Relaxed surfaces of Ta6SnSb (Pm-3)

Miller indices refer to the conventional cell with roughly a = 5.3 Å. A slab's termination, or an adsorbate's site, needn't be the most stable one. Unless it was free, the lattice is the bulk crystal's, which may come from another functional.

A (100) slab (4 Sb, 4 Sn and 24 Ta atoms), relaxed in r2SCAN:
32
Lattice="5.2818 0 0 0 10.5636 0 0 0 25.4636" pbc="T T F"
Sb 2.641 2.579 7.456
Ta 1.286 10.541 7.8
Ta 3.996 10.541 7.8
Ta 0 2.362 8.645
Ta 0 8.173 8.792
Sn 0 5.293 9.753
Ta 2.641 9.213 10.019
Ta 2.641 1.304 10.125
Ta 2.641 3.942 10.088
Ta 2.641 6.612 10.228
Sn 0 0.003 10.371
Ta 0 2.724 11.332
Ta 0 7.87 11.39
Ta 1.324 5.326 12.562
Ta 3.958 5.326 12.562
Sb 2.641 2.699 12.712
Sb 2.641 7.981 12.752
Ta 1.324 0.044 12.901
Ta 3.958 0.044 12.901
Ta 0 2.588 14.074
Ta 0 8.006 14.132
Sn 0 5.284 15.093
Ta 2.641 1.33 15.235
Ta 2.641 6.585 15.338
Ta 2.641 3.932 15.445
Ta 2.641 9.224 15.376
Sn 0 0.011 15.71
Ta 0 2.891 16.672
Ta 0 7.644 16.819
Ta 1.286 5.259 17.663
Ta 3.996 5.259 17.663
Sb 2.641 7.861 18.007

A (100) slab with OH added as an adsorbate (1 H, 1 O, 4 Sb, 4 Sn and 24 Ta atoms), relaxed in r2SCAN with the first 21 atoms held:
34
Lattice="5.2818 0 0 0 10.5636 0 0 0 25.4636" pbc="T T F"
Sb 2.641 2.579 6.206
Ta 1.286 10.541 6.55
Ta 3.996 10.541 6.55
Ta 0 2.362 7.395
Ta 0 8.173 7.542
Sn 0 5.293 8.503
Ta 2.641 3.942 8.838
Ta 2.641 9.213 8.769
Ta 2.641 1.304 8.875
Ta 2.641 6.612 8.978
Sn 0 0.003 9.121
Ta 0 2.724 10.082
Ta 0 7.87 10.14
Ta 1.324 5.326 11.312
Ta 3.958 5.326 11.312
Sb 2.641 2.699 11.462
Sb 2.641 7.981 11.502
Ta 1.324 0.044 11.651
Ta 3.958 0.044 11.651
Ta 0 2.588 12.824
Ta 0 8.006 12.882
Sn 0.001 5.289 13.873
Ta 2.641 1.332 14.003
Ta 2.642 6.574 14.067
Ta 2.641 9.224 14.106
Ta 2.642 3.934 14.179
Sn 0 10.562 14.455
Ta 0.003 2.874 15.407
Ta 0.001 7.634 15.589
Ta 1.309 5.192 16.445
Ta 3.975 5.191 16.444
Sb 2.642 7.921 16.694
O 2.642 4.791 18.035
H 2.643 5.122 18.936
